Relaxed structures: amorphous SiO2/HfO2 with an oxide layer of 75% Ti and 25% Zr

Each slab has the added oxide between SiO2 below and HfO2 above. Learned potentials melted, quenched and relaxed it. DFT then relaxed only its middle, for up to 12 steps.

A slab (Hf24O112Si24Ti6Zr2), relaxed in r2SCAN:
168
Lattice="10.5 0 0 0 10.5 0 0 0 29" pbc="T T F"
O 3.78 10.468 5.143
O 1.109 0.936 5.222
O 9.047 0.356 5.432
O 6.567 9.819 5.402
O 8.426 7.992 5.56
Si 2.573 0.771 5.902
Si 8.095 9.594 5.934
Si 10.237 1.318 6.057
O 10.096 2.97 6.067
O 6.473 6.124 6.059
Si 5.128 10.182 6.067
O 3.135 2.263 6.241
O 8.878 5.301 6.306
Si 7.968 6.648 6.416
O 5.051 3.951 6.586
O 5.435 1.147 6.749
Si 4.541 2.48 7.037
Si 9.962 4.317 7.029
O 4.681 8.892 6.952
Si 5.628 5.337 7.209
O 0.673 5.413 7.308
O 2.347 10.496 7.338
O 8.275 9.634 7.547
O 10.433 0.871 7.611
O 2.32 7.533 7.727
O 4.578 6.407 7.817
O 7.896 7.128 7.985
Si 3.906 7.888 7.966
Si 0.96 6.769 8.202
O 10.276 7.886 8.19
Si 1.273 0.52 8.442
O 6.603 4.826 8.408
O 9.624 3.639 8.476
Si 8.754 8.41 8.498
O 4.354 2.448 8.643
O 1.827 1.895 9.067
O 6.737 2.405 9.329
O 4.045 8.597 9.4
O 6.198 10.154 9.616
Si 6.768 3.963 9.745
O 1.228 6.245 9.696
O 1.174 9.988 9.72
Si 3.272 2.05 9.792
Si 9.456 3.2 10.043
O 8.663 9.028 9.954
O 9.034 1.644 10.239
O 3.826 0.613 10.316
Ti 7.255 1.001 10.3
Si 4.765 9.766 10.272
O 8.206 4.205 10.484
O 5.625 4.255 10.843
O 2.887 3.182 10.931
O 3.683 6.03 10.893
O 0.225 3.424 11.025
Si 2.129 6.496 11.003
Si 1.39 9.527 11.287
O 2.081 8.049 11.408
Si 8.936 8.989 11.534
O 4.981 9.092 11.726
O 6.29 1.354 11.842
Si 1.589 3.78 11.799
Si 4.725 5.18 11.788
O 10.431 9.293 11.94
O 1.551 5.402 12.036
O 8.498 7.514 11.971
O 8.038 10.197 12.103
O 2.152 0.048 12.271
O 5.738 6.338 12.379
Ti 7.61 6.232 12.833
Si 6.968 0.521 13.06
O 4.181 4.413 13.111
O 8.667 4.864 13.226
O 1.798 3.294 13.342
Zr 5.287 8.281 13.504
O 3.769 1.834 13.94
Ti 2.727 0.294 14.024
O 6.282 9.893 13.976
O 7.622 1.571 14.061
Si 3.297 3.374 14.053
O 3.595 9.138 14.21
O 7.141 7.102 14.298
O 1.167 0.015 14.866
Ti 9.42 4.622 14.879
O 9.812 2.932 15.197
O 0.513 5.48 15.171
O 4.92 7.456 15.518
Ti 8.496 1.779 15.63
O 3.423 3.917 15.593
O 8.029 4.991 15.948
O 1.892 7.982 16.006
O 3.62 0.293 16.164
Zr 6.47 6.274 16.224
Hf 3.673 8.827 16.336
Hf 0.404 9.524 16.401
O 9.418 0.425 16.476
O 9.951 7.738 16.532
Ti 0.955 6.469 16.556
O 7.613 2.08 17.111
O 7.301 7.553 17.288
Hf 3.489 4.085 17.594
O 2.38 5.783 17.6
O 2.249 2.421 17.829
O 5.302 5.427 17.787
O 1.821 9.89 17.758
O 4.785 2.448 18.122
O 4.646 9.404 18.096
Hf 3.51 0.789 18.162
O 10.015 2.912 18.223
O 10.477 5.976 18.175
O 9.811 9.45 18.438
Hf 8.886 0.986 18.452
Hf 9.014 7.455 18.458
O 8.116 5.322 18.936
Si 9.04 3.966 19.092
O 7.21 0.327 19.21
Hf 1.175 2.531 19.604
O 7.987 2.82 19.573
Hf 6.157 5.996 19.636
O 2.168 7.835 19.574
Hf 6.058 2.291 19.668
O 2.353 4.224 19.651
Hf 1.355 6.055 19.68
O 7.406 7.805 19.735
Hf 5.952 9.269 19.662
Hf 1.029 9.462 19.681
O 2.223 0.74 19.818
O 4.889 0.648 20.136
O 10.187 0.885 20.076
O 5.353 4.172 20.172
O 10.216 4.257 20.206
O 4.94 7.522 20.165
O 10.22 7.602 20.179
O 0.92 2.427 21.806
O 6.173 2.428 21.812
O 0.923 5.923 21.804
O 6.172 5.929 21.813
O 0.922 9.425 21.806
O 6.176 9.424 21.81
O 3.647 2.43 22.008
O 8.893 2.429 22
O 3.646 5.931 22.007
O 8.895 5.931 21.999
O 3.645 9.432 22.008
O 8.897 9.428 22
Hf 4.761 0.68 22.299
Hf 10.01 0.68 22.288
Hf 4.761 4.182 22.297
Hf 10.01 4.179 22.286
Hf 4.759 7.682 22.298
Hf 10.011 7.679 22.287
Hf 2.174 2.429 23.392
Hf 7.427 2.427 23.394
Hf 2.173 5.927 23.393
Hf 7.429 5.929 23.394
Hf 2.172 9.428 23.394
Hf 7.429 9.426 23.394
O 0.881 0.679 23.761
O 3.321 0.68 23.823
O 6.135 0.678 23.769
O 8.576 0.678 23.816
O 0.88 4.18 23.76
O 3.322 4.179 23.82
O 6.134 4.182 23.769
O 8.574 4.179 23.812
O 0.88 7.679 23.761
O 3.319 7.679 23.821
O 6.133 7.684 23.768
O 8.577 7.678 23.817

A slab (Hf24O112Si24Ti6Zr2), relaxed in r2SCAN:
168
Lattice="10.5 0 0 0 10.5 0 0 0 29" pbc="T T F"
O 2.121 7.28 5.244
O 0.8 4.905 5.26
O 3.674 9.359 5.55
O 0.813 2.128 5.606
O 10.127 7.461 5.615
O 4.831 1.484 5.654
O 3.021 3.514 5.721
Si 0.868 6.426 5.828
O 6.137 9.443 5.885
Si 1.425 3.586 6.009
O 0.05 10.174 6.018
Si 4.831 10.38 6.128
Si 3.241 7.932 6.216
Si 4.372 2.923 6.41
O 5.405 4.219 6.394
O 4.287 6.705 6.401
O 6.742 6.724 6.637
Si 9.913 8.779 6.569
Si 0.687 0.964 6.756
O 8.355 8.876 6.799
Si 6.857 8.357 6.881
Si 5.452 5.758 7.007
O 1.055 6.288 7.447
O 2.126 0.716 7.498
O 1.073 3.748 7.584
O 2.691 8.242 7.734
O 4.603 10.493 7.72
O 10.264 1.556 7.979
O 4.023 2.496 7.953
O 0.096 8.623 8.031
Si 1.317 7.613 8.337
Si 3.498 0.993 8.351
O 6.269 8.581 8.367
O 5.309 5.519 8.614
Si 0.381 2.865 8.738
O 9.608 3.71 9.307
O 1.636 2.629 9.735
O 3.642 0.919 9.918
O 1.269 7.363 9.924
Si 6.275 8.934 9.919
Si 5.502 4.638 10.038
O 7.051 4.023 10.142
O 2.387 5.128 10.187
O 7.444 10.009 10.244
O 4.327 3.5 10.277
Si 8.649 4.301 10.479
Si 2.717 3.574 10.561
O 8.742 5.95 10.6
O 4.782 9.161 10.571
O 6.632 7.591 10.803
Si 1.913 6.401 11.058
Si 3.796 10.39 11.133
O 5.271 5.574 11.329
O 10.01 10.436 11.258
O 2.256 9.993 11.366
Si 8.01 7.035 11.53
Si 8.469 9.967 11.546
O 9.393 3.752 11.825
O 3.098 7.266 11.79
O 8.771 8.391 11.832
O 2.158 3.287 12.064
Si 0.809 9.862 12.107
O 4.638 0.528 12.334
O 1.083 5.785 12.355
Zr 5.003 7.14 12.469
O 0.745 8.307 12.583
O 7.627 0.193 12.725
Ti 0.545 3.931 12.688
O 7.434 6.449 12.931
O 0.784 0.26 13.439
Ti 5.956 0.14 13.578
Ti 1.964 7.453 13.7
O 5.535 8.827 13.678
O 3.899 6.283 13.96
O 2.638 9.048 14.201
O 0.348 3.21 14.255
Si 7.904 6.475 14.557
Si 1.71 10.317 14.711
O 5.539 1.407 14.781
O 5.736 4.353 14.756
O 8.603 5.09 14.911
O 8.964 7.695 14.852
O 2.537 1.112 15.095
Si 4.375 5.192 15.106
O 6.53 6.903 15.242
O 1.091 7.079 15.183
O 3.287 4.012 15.296
Ti 5.966 2.863 15.81
O 7.025 9.87 15.833
Hf 9.447 3.574 15.921
Ti 5.819 8.545 15.891
O 0.679 9.727 15.858
O 7.66 2.597 16.066
Zr 1.928 2.758 16.077
Ti 10.233 7.96 16.092
O 0.69 4.529 16.3
O 4.499 6.005 16.486
O 4.337 9.413 16.452
O 0.088 1.858 16.58
O 9.969 6.782 17.474
O 5.231 3.358 17.56
O 9.412 9.145 17.625
O 2.412 1.254 17.685
O 6.357 8.318 17.712
Hf 0.369 0.211 17.84
Hf 7.496 10.104 17.846
O 9.336 3.995 17.945
O 2.291 3.763 17.991
Hf 3.937 5.073 18.131
O 2.013 9.294 18.094
Hf 0.599 5.161 18.244
O 2.328 6.337 18.196
Hf 3.825 10.283 18.176
O 5.89 0.731 18.272
O 8.828 1.015 18.392
Hf 5.601 2.442 19.407
Hf 9.309 2.653 19.434
O 4.669 6.288 19.422
Hf 9.35 7.755 19.389
O 0.558 1.358 19.515
Hf 2.289 2.395 19.507
Hf 2.098 7.873 19.492
O 7.765 6.538 19.573
Hf 6.123 7.551 19.555
O 3.924 1.222 19.745
O 0.424 6.567 19.806
O 4.016 8.942 19.762
O 7.601 9.199 19.823
O 7.422 3.251 19.864
O 4.046 3.771 19.901
O 0.553 3.857 19.919
O 0.416 9.101 19.951
O 2.273 2.664 21.567
O 5.77 2.666 21.569
O 9.272 2.66 21.571
O 2.272 7.912 21.583
O 5.771 7.913 21.583
O 9.271 7.909 21.581
O 2.272 5.19 21.768
O 5.777 5.19 21.773
O 9.274 5.188 21.768
O 2.273 10.438 21.77
O 5.775 10.438 21.773
O 9.273 10.433 21.775
Hf 0.523 4.075 22.053
Hf 4.023 4.078 22.053
Hf 7.525 4.076 22.056
Hf 0.524 9.324 22.066
Hf 4.023 9.325 22.066
Hf 7.522 9.323 22.068
Hf 2.274 1.414 23.152
Hf 5.773 1.414 23.154
Hf 9.274 1.409 23.155
Hf 2.273 6.657 23.162
Hf 5.775 6.659 23.164
Hf 9.275 6.656 23.162
O 0.526 2.704 23.524
O 4.019 2.706 23.524
O 7.519 2.703 23.526
O 0.523 7.951 23.538
O 4.022 7.951 23.538
O 7.518 7.95 23.54
O 0.524 0.266 23.585
O 4.024 0.267 23.583
O 7.523 0.265 23.588
O 0.522 5.51 23.584
O 4.023 5.511 23.582
O 7.528 5.51 23.587

A slab (Hf24O112Si24Ti6Zr2), relaxed in r2SCAN:
168
Lattice="10.5 0 0 0 10.5 0 0 0 29" pbc="T T F"
O 8.537 1.519 5.23
O 7.318 6.586 5.332
O 7.627 9.33 5.267
O 8.149 4.062 5.505
O 9.685 7.836 5.462
O 0.241 3.421 5.573
O 1.026 5.926 5.737
Si 9.214 2.897 5.889
O 5.529 4.662 5.877
Si 8.112 7.9 5.897
Si 7.677 0.293 5.961
O 2.837 4.144 6.124
Si 7.079 5.138 6.067
Si 0.442 7.311 6.315
O 6.146 0.677 6.394
Si 1.261 4.443 6.374
O 1.574 8.473 6.581
Si 4.309 4.074 6.803
O 4.557 2.524 7.115
O 8.451 0.153 7.379
O 9.367 2.627 7.487
O 7.882 7.853 7.518
Si 5.653 1.527 7.714
O 7.405 5.312 7.659
O 10.353 6.924 7.766
O 3.285 7.091 7.879
O 0.984 4.418 7.994
Si 2.449 8.462 7.965
Si 8.473 1.536 8.247
O 4.376 4.827 8.237
O 7.002 2.208 8.317
O 3.362 9.729 8.312
Si 7.291 6.694 8.507
O 5.745 7.101 8.655
Si 4.351 6.326 8.813
O 5.259 0.677 8.98
Si 0.256 7.27 9.321
O 1.52 8.272 9.269
Si 0.692 4.293 9.595
Si 3.997 10.459 9.603
O 8.993 1.134 9.698
O 0.533 5.846 10.046
O 7.899 6.529 9.969
O 1.998 3.485 10.152
O 9.76 8.19 10.208
O 3.122 1.086 10.318
O 9.95 3.452 10.303
O 4.077 6.348 10.425
O 7.298 9.061 10.673
O 4.564 9.442 10.697
Si 9.714 1.916 10.895
Si 8.337 7.825 10.856
Si 2.119 2.114 11.003
O 0.714 1.311 11.109
Si 5.931 9.244 11.541
Si 4.768 6.463 11.899
O 5.673 5.142 12.151
O 5.674 7.782 12.184
O 8.984 1.457 12.273
O 8.414 7.368 12.375
O 6.207 0.023 12.51
O 2.473 2.522 12.536
O 1.42 5.273 12.697
O 3.65 6.573 13.043
O 5.653 2.723 13.111
Si 6.191 4.242 13.395
Si 5.617 1.15 13.534
O 7.804 4.184 13.509
Ti 1.562 3.688 13.61
O 4.076 0.709 13.718
O 10.39 3.116 13.713
Si 2.209 6.313 13.666
Zr 9.835 0.591 13.887
Si 8.822 7.59 13.917
O 1.533 7.713 14.034
O 9.455 9.11 13.958
O 9.73 6.248 14.233
Ti 9.22 4.564 14.601
O 1.221 0.042 14.716
O 5.673 4.985 14.783
Ti 2.794 1.083 14.919
O 6.415 1.092 14.943
O 7.549 7.404 14.906
O 2.306 5.3 14.971
O 2.223 2.807 15.215
Ti 1.21 8.704 15.526
O 9.11 1.014 15.615
Ti 6.479 6.259 15.869
O 10.443 4.09 16.041
O 8.102 4.916 16.118
O 5.321 7.559 16.328
O 3.575 0.757 16.414
O 10.304 8.07 16.403
Hf 7.375 1.079 16.614
O 2.585 8.389 16.578
Hf 1.853 4.329 16.683
O 6.053 0.047 17.737
O 3.251 3.146 17.671
Hf 9.348 4.618 17.738
O 8.392 2.524 17.751
O 3.266 5.914 17.816
O 8.501 10.058 17.84
O 0.714 5.619 17.892
O 6.096 5.74 17.851
Hf 4.091 7.912 17.858
O 5.781 2.754 18.017
O 8.693 6.531 18.107
Hf 4.282 1.216 18.236
O 0.627 2.837 18.172
O 0.63 9.983 18.156
Hf 9.658 8.335 18.281
Zr 9.898 1.142 18.476
Hf 4.582 4.478 18.456
O 3.7 9.795 18.579
O 8.175 4.479 19.492
Hf 7.159 6.406 19.505
Hf 6.942 9.894 19.494
O 2.783 1.336 19.628
Hf 7.11 2.768 19.609
Hf 1.744 6.104 19.58
O 2.832 7.807 19.601
O 5.663 7.995 19.577
Hf 1.98 9.739 19.631
O 8.15 8.266 19.746
O 8.222 1.062 19.832
Ti 1.717 2.942 19.76
O 2.95 4.407 19.873
O 0.38 7.963 19.903
O 5.6 1.053 20.047
O 0.405 1.112 20.148
O 5.692 4.512 20.1
O 0.446 4.462 20.152
O 1.541 2.776 21.703
O 6.788 2.781 21.682
O 1.539 6.281 21.706
O 6.786 6.285 21.685
O 1.54 9.783 21.704
O 6.786 9.792 21.681
O 4.259 2.783 21.886
O 9.513 2.778 21.89
O 4.257 6.285 21.882
O 9.514 6.281 21.893
O 4.257 9.784 21.884
O 9.513 9.78 21.888
Hf 0.131 1.029 22.185
Hf 5.376 1.034 22.165
Hf 0.128 4.529 22.187
Hf 5.375 4.534 22.166
Hf 0.129 8.032 22.187
Hf 5.374 8.036 22.163
Hf 2.795 2.78 23.285
Hf 8.036 2.779 23.271
Hf 2.795 6.282 23.285
Hf 8.036 6.282 23.272
Hf 2.795 9.782 23.286
Hf 8.037 9.783 23.269
O 6.744 1.038 23.641
O 6.743 4.536 23.639
O 6.744 8.041 23.635
O 1.5 1.034 23.662
O 3.944 1.031 23.702
O 9.186 1.028 23.704
O 1.498 4.531 23.662
O 3.942 4.533 23.7
O 9.182 4.529 23.703
O 1.499 8.033 23.662
O 3.944 8.032 23.701
O 9.184 8.032 23.705

A slab (Hf24O112Si24Ti6Zr2), relaxed in r2SCAN:
168
Lattice="10.5 0 0 0 10.5 0 0 0 29" pbc="T T F"
O 0.289 7.352 5.281
O 8.168 8.371 5.28
O 7.539 0.433 5.44
O 5.524 9.154 5.411
O 8.546 5.795 5.489
O 2.95 8.216 5.486
O 7.878 3.098 5.815
Si 9.219 7.242 5.814
Si 7.068 9.426 5.882
O 3.415 0.221 6.142
Si 4.06 9.236 6.141
O 9.895 1.526 6.209
O 10.325 4.081 6.186
Si 1.636 7.568 6.208
Si 8.265 1.59 6.317
O 1.94 2.366 6.335
Si 8.732 4.411 6.308
Si 0.412 2.685 6.751
O 2.099 6.208 6.981
Si 2.875 1.327 7.186
O 9.375 7.399 7.432
O 1.203 8.597 7.398
O 7.112 9.356 7.514
O 4.313 8.902 7.692
O 4.19 2.051 7.832
O 7.849 1.303 7.896
O 8.316 4.594 7.852
O 9.588 9.929 8.145
Si 10.303 8.498 8.195
O 1.874 0.763 8.376
O 0.317 2.795 8.38
O 5.764 4.244 8.381
O 3.12 4.274 8.406
Si 2.657 5.803 8.455
Si 8.041 10.284 8.481
Si 4.426 3.384 8.734
O 3.954 6.67 8.911
Si 7.241 4.43 9.017
Si 4.493 8.151 9.075
Si 1.034 1.764 9.403
O 1.516 5.98 9.592
O 6.014 8.003 9.551
O 0.041 8.12 9.741
O 7.477 5.79 9.853
O 7.643 9.914 10.035
O 7.569 3.232 10.065
O 3.643 8.99 10.19
O 4.635 3.146 10.296
O 10.486 1.038 10.408
O 2.014 2.631 10.38
Si 0.654 6.894 10.604
Si 6.856 8.651 10.765
O 4.593 0.744 11.204
Si 8.271 6.065 11.233
O 9.895 6.055 11.182
Si 4.251 9.72 11.485
Si 4.795 2.285 11.633
O 7.803 7.597 11.557
Si 7.635 3.235 11.69
O 1.592 7.483 11.799
O 5.68 9.034 11.837
Si 10.129 1.3 11.998
Si 2.074 2.99 11.97
O 8.827 2.263 12.14
O 7.852 4.793 12.187
O 6.228 2.649 12.275
O 1.827 4.527 12.425
O 0.879 2.134 12.632
O 3.537 2.615 12.583
O 3.182 9.522 12.748
O 9.984 10.449 12.828
Si 2.154 8.171 13.14
O 3.359 7.416 13.921
O 6.142 10.202 14.072
Ti 1.367 4.668 14.216
O 0.962 8.509 14.176
O 10.098 4.895 14.491
Zr 4.596 9.121 14.666
Ti 10.183 10.226 14.698
O 5.602 7.354 14.942
O 8.586 0.413 15.204
O 0.857 0.903 15.21
O 1.898 3.353 15.205
O 8.914 7.331 15.175
O 6.468 2.293 15.271
O 4.511 4.566 15.32
O 1.815 6.096 15.327
Ti 6.783 0.464 15.553
O 7.438 4.963 15.788
Hf 3.851 6.392 15.855
Hf 0.228 7.282 15.917
O 4.61 0.101 16.039
Ti 5.986 3.81 15.967
Ti 9.225 4.467 16.028
Hf 7.201 7.146 16.105
O 0.04 9.204 16.392
O 7.039 9.175 16.428
O 3.729 8.322 16.506
O 9.784 2.907 16.61
Hf 1.204 2.215 16.663
O 9.742 5.71 17.235
O 5.565 6.156 17.376
O 2.165 0.542 17.7
O 2.943 2.985 17.683
O 2.993 5.69 17.66
O 6.38 0.67 17.785
O 5.694 3.408 17.772
O 0.842 7.448 17.946
Zr 4.287 9.822 17.896
O 9.482 0.394 17.99
O 7.819 7.45 18.056
Ti 4.112 4.231 18.341
Hf 0.721 9.542 18.302
Hf 7.805 9.609 18.305
O 0.722 2.689 18.809
O 5.775 8.726 18.919
O 2.696 8.765 18.971
Hf 9.54 6.683 19.195
Hf 2.416 6.812 19.249
Hf 6.122 6.789 19.243
Hf 6.171 1.963 19.341
O 7.892 2.913 19.285
O 9.557 8.68 19.252
Hf 2.529 1.794 19.399
Hf 9.507 1.803 19.391
O 4.253 0.574 19.623
O 4.216 3.15 19.814
O 4.3 5.838 19.783
O 0.845 0.405 19.923
O 7.697 0.404 19.919
O 0.775 5.797 19.881
O 7.796 5.796 19.874
O 2.533 1.672 21.502
O 6.029 1.669 21.501
O 9.533 1.667 21.501
O 2.526 6.92 21.497
O 6.032 6.917 21.498
O 9.535 6.917 21.499
O 2.531 4.394 21.692
O 6.033 4.392 21.692
O 9.532 4.389 21.688
O 2.533 9.646 21.693
O 6.032 9.642 21.691
O 9.532 9.641 21.69
Hf 0.783 0.262 21.984
Hf 4.283 0.262 21.985
Hf 7.783 0.259 21.983
Hf 0.781 5.511 21.981
Hf 4.282 5.509 21.98
Hf 7.784 5.508 21.981
Hf 2.531 2.926 23.085
Hf 6.032 2.924 23.084
Hf 9.532 2.925 23.083
Hf 2.53 8.174 23.081
Hf 6.031 8.174 23.08
Hf 9.532 8.174 23.081
O 4.278 6.884 23.448
O 0.782 1.634 23.456
O 4.283 1.635 23.457
O 7.781 1.633 23.453
O 0.78 4.076 23.51
O 4.281 4.076 23.51
O 7.783 4.075 23.511
O 0.781 6.883 23.454
O 7.784 6.883 23.451
O 0.781 9.325 23.511
O 4.282 9.324 23.51
O 7.781 9.324 23.51

A slab (Hf24O112Si24Ti6Zr2), relaxed in r2SCAN:
168
Lattice="10.5 0 0 0 10.5 0 0 0 29" pbc="T T F"
O 8.62 4.161 5.198
O 5.714 4.137 5.391
O 0.747 5.16 5.356
O 2.702 7.331 5.484
O 5.277 7.773 5.67
O 3.892 2.138 5.818
O 7.341 6.293 5.808
Si 7.195 4.681 5.869
Si 10.064 4.243 6.018
O 3.81 9.864 5.995
O 3.202 4.806 6.107
Si 2.022 5.938 6.073
Si 4.367 3.67 6.241
Si 3.845 8.242 6.238
O 0.061 2.708 6.367
Si 6.628 7.547 6.524
O 7.486 8.92 6.456
O 9.301 0.423 6.637
Si 3.911 0.792 6.776
Si 8.727 9.537 7.288
O 7.202 4.192 7.407
O 9.757 8.275 7.37
Si 9.943 1.676 7.491
O 9.688 4.899 7.469
O 1.394 6.51 7.456
O 2.667 0.768 7.787
O 5.21 1.019 7.772
O 4.679 3.568 7.83
O 3.847 7.892 7.842
O 6.277 7.185 8.091
Si 0.535 7.675 8.176
Si 8.517 4.153 8.326
O 8.979 2.593 8.443
O 1.433 8.998 8.42
O 0.371 0.977 8.623
O 8.257 10.079 8.738
Si 1.675 0.043 8.824
Si 5.148 2.332 8.759
Si 4.896 7.31 8.949
O 6.591 2.416 9.411
O 0.134 7.219 9.692
O 8.006 4.512 9.85
O 4.415 6.05 9.82
O 4.065 2.319 9.942
O 5.064 8.478 10.058
Si 8.061 9.715 10.272
O 2.15 0.213 10.381
Si 7.177 3.301 10.627
O 7.912 8.134 10.753
O 6.671 10.415 10.758
O 9.364 10.277 11.003
O 2.31 6.923 11.121
Si 0.729 7.238 11.221
Si 4.212 3.174 11.316
Si 3.645 6.033 11.296
Si 5.566 9.362 11.291
O 8.193 2.453 11.523
O 5.786 3.605 11.502
O 3.274 4.453 11.454
Si 2.93 0.464 11.747
O 4.276 10.104 11.868
O 0.636 8.699 11.985
O 10.423 6.143 12.08
O 3.373 2.014 12.18
Si 7.649 7.847 12.377
Si 9.907 9.7 12.43
O 4.483 6.53 12.552
O 6.205 8.656 12.606
Ti 9.166 2.226 13.035
O 10.197 3.679 13.025
O 7.274 6.435 12.975
O 8.805 8.719 13.124
O 2.293 0.139 13.2
O 10.065 0.576 13.262
Si 0.06 5.233 13.441
O 1.54 5.347 14.034
O 4.719 2.863 14.121
Ti 3.166 1.838 14.24
O 7.834 2.441 14.224
Zr 5.593 6.643 14.272
Ti 3.159 9.269 14.415
O 1.814 2.779 14.597
O 9.492 5.684 14.554
Ti 6.302 3.077 14.977
O 4.619 8.357 14.997
O 6.555 4.887 15.161
O 3.912 5.881 15.293
O 2.083 8.353 15.327
O 3.497 0.357 15.403
Hf 2.309 4.519 15.695
O 7.184 7.405 15.76
Zr 8.327 5.575 16.102
O 6.079 2.019 16.403
O 3.304 2.86 16.657
O 0.633 4.919 16.792
Hf 3.407 7.36 16.765
O 8.37 3.953 17.277
Hf 3.515 0.688 17.425
O 7.907 0.095 17.514
O 3.05 5.391 17.54
Hf 7.25 8.386 17.519
O 5.259 7.415 17.745
O 1.637 7.366 17.841
O 3.228 9.19 17.802
O 5.509 10.074 17.779
O 8.453 6.626 17.862
Ti 6.437 1.215 17.968
O 5.454 4.51 18.061
O 1.755 0.876 18.182
Ti 3.894 3.658 18.358
Hf 1.192 5.491 18.565
O 4.584 1.887 18.675
O 8.884 8.795 18.798
O 1.911 3.509 18.963
Hf 8.518 3.694 19.196
O 7.419 2.02 19.272
Hf 8.759 0.223 19.396
O 9.91 2.1 19.39
Hf 5.34 5.97 19.391
Hf 1.869 8.637 19.454
Hf 5.007 9.007 19.512
O 6.71 7.646 19.602
Hf 1.29 1.829 19.794
O 10.043 4.946 19.797
Hf 8.861 7.041 19.833
O 3.661 7.49 19.797
O 0.35 7.263 19.87
O 3.786 4.815 19.997
O 7.217 5.116 20.016
O 0.248 10.219 20.05
O 3.392 10.14 20.088
O 6.895 10.173 20.057
O 1.757 3.46 21.655
O 5.255 3.465 21.652
O 8.764 3.459 21.655
O 1.76 8.709 21.663
O 5.259 8.713 21.66
O 8.768 8.708 21.663
O 5.26 5.991 21.848
O 1.756 0.737 21.858
O 5.257 0.739 21.852
O 8.76 0.735 21.857
O 1.758 5.987 21.856
O 8.76 5.988 21.852
Hf 0.009 4.875 22.14
Hf 3.509 4.877 22.136
Hf 7.008 4.878 22.136
Hf 0.009 10.123 22.149
Hf 3.506 10.125 22.145
Hf 7.007 10.126 22.144
Hf 1.756 2.214 23.243
Hf 5.256 2.215 23.237
Hf 8.758 2.212 23.241
Hf 1.759 7.46 23.247
Hf 5.261 7.461 23.242
Hf 8.762 7.459 23.246
O 0.007 3.508 23.616
O 3.506 3.51 23.611
O 7.005 3.508 23.607
O 0.012 8.755 23.625
O 3.508 8.757 23.619
O 7.01 8.757 23.616
O 0.006 1.066 23.671
O 3.507 1.069 23.667
O 7.005 1.068 23.665
O 0.008 6.313 23.668
O 3.513 6.314 23.664
O 7.009 6.315 23.663
